Relaxed surfaces of La2Ni4AlSi3 (P4mm)

Miller indices refer to the conventional cell with roughly a = 4.1 Å, c = 9.8 Å. A slab's termination, or an adsorbate's site, needn't be the most stable one. Unless it was free, the lattice is the bulk crystal's, which may come from another functional.

A (001) slab (2 Al, 4 La, 8 Ni and 6 Si atoms), relaxed in r2SCAN with the first 10 atoms held:
20
Lattice="4.1222 0 0 0 4.1222 0 0 0 33.8878" pbc="T T F"
La 0 0 12.65
Si 2.061 2.061 14.001
Ni 2.061 0 15.035
Ni 0 2.061 15.035
Al 0 0 16.235
La 2.061 2.061 17.653
Si 0 0 18.987
Ni 2.061 0 20.073
Ni 0 2.061 20.073
Si 2.061 2.061 21.176
La 2.061 2.061 8.049
Si 0 0 9.144
Ni 2.061 0 10.242
Ni 0 2.061 10.242
Si 2.061 2.061 11.396
La 0 0 22.462
Si 2.061 2.061 23.841
Ni 2.061 0 24.847
Ni 0 2.061 24.847
Al 0 0 25.972

A (103) slab (4 Al, 8 La, 16 Ni and 12 Si atoms), relaxed in r2SCAN with the first 20 atoms held:
40
Lattice="4.1222 0 0 0 15.7995 0 0 0 24.7144" pbc="T T F"
Ni 2.061 14.053 10.386
Ni 0 6.229 10.481
Si 0 3.94 10.913
Si 2.061 11.796 10.859
La 0 9.342 11.084
La 2.061 1.496 11.152
Si 2.061 6.915 11.344
Al 0 14.799 11.324
Ni 0 12.44 11.668
Ni 2.061 4.616 11.763
Ni 0 3.002 13.046
Ni 2.061 10.827 12.951
Si 2.061 8.57 13.424
Si 0 0.713 13.479
La 0 6.115 13.649
La 2.061 14.069 13.717
Si 2.061 3.689 13.909
Al 0 11.573 13.89
Ni 0 9.213 14.234
Ni 2.061 1.389 14.329
Ni 2.061 1.434 8.262
Ni 0 9.393 8.306
Si 0 7.181 8.448
Si 2.061 15.051 8.412
La 0 12.632 8.511
La 2.061 4.857 8.593
Al 0 2.317 8.743
Si 2.061 10.23 8.759
Ni 0 15.719 9.091
Ni 2.061 7.924 9.151
Ni 2.061 7.53 15.523
Ni 0 15.497 15.658
Si 2.061 5.23 15.952
Si 0 13.2 16.048
La 0 2.806 16.23
La 2.061 10.779 16.226
Si 2.061 0.447 16.359
Ni 0 5.98 16.445
Al 0 8.284 16.407
Ni 2.061 14.029 16.5

A (102) slab (4 Al, 8 La, 16 Ni and 12 Si atoms), relaxed in r2SCAN with the first 13 atoms held:
40
Lattice="4.1222 0 0 0 12.832 0 0 0 28.1309" pbc="T T F"
Si 2.061 5.204 12.43
Si 0 2.202 12.603
Ni 2.061 9.358 13.223
Ni 2.061 3.035 13.301
La 2.061 12.688 13.325
Al 0 10.276 13.993
Si 2.061 7.241 14.138
La 0 4.881 14.849
Ni 0 8.033 14.802
Ni 0 1.71 14.88
Si 2.061 2.555 15.589
Si 0 12.386 15.762
Ni 2.061 6.709 16.382
Si 2.061 12.734 7.986
La 0 10.31 8.509
Ni 0 0.31 8.692
Ni 0 7.04 8.99
Si 2.061 7.958 9.232
Si 0 4.919 9.672
La 2.061 2.56 9.974
Ni 2.061 5.801 10.091
Ni 2.061 12.039 10.159
Si 2.061 9.889 10.948
Al 0 0.154 10.978
Ni 0 10.713 11.62
La 0 7.581 11.721
Ni 0 4.321 11.849
Ni 2.061 0.435 16.31
La 2.061 9.965 16.447
Si 2.061 4.555 17.162
Al 0 7.584 17.195
Ni 0 5.318 17.976
La 0 2.174 18.127
Ni 0 11.729 18.09
Si 2.061 12.617 18.476
Si 0 9.589 18.958
Ni 2.061 10.503 19.188
Ni 2.061 4.368 19.369
La 2.061 7.175 19.629
Al 0 4.683 20.352

A (100) slab (3 Al, 6 La, 12 Ni and 9 Si atoms), relaxed in r2SCAN with the first 10 atoms held:
30
Lattice="4.1222 0 0 0 9.8332 0 0 0 25.9455" pbc="T T F"
Si 2.061 1.344 11.942
Ni 0 2.378 11.942
La 2.061 4.996 11.942
Ni 0 7.416 11.942
Si 2.061 8.519 11.942
Ni 2.061 2.378 14.003
Al 0 3.577 14.003
Si 0 6.33 14.003
Ni 2.061 7.416 14.003
La 0 9.826 14.003
La 2.061 4.974 7.739
Si 2.061 1.595 7.788
Si 2.061 8.301 7.791
Ni 0 2.431 8.03
Ni 0 7.409 8.087
La 0 0.009 9.726
Ni 2.061 2.435 9.916
Al 0 3.67 9.949
Ni 2.061 7.369 9.895
Si 0 6.232 9.955
Si 2.061 1.249 15.982
Ni 0 7.457 16.046
Si 2.061 8.602 15.99
Ni 0 2.361 16.088
La 2.061 4.941 16.227
Ni 2.061 2.417 17.838
Ni 2.061 7.379 17.829
Si 0 6.46 18.13
La 0 0.053 18.162
Al 0 3.5 18.31
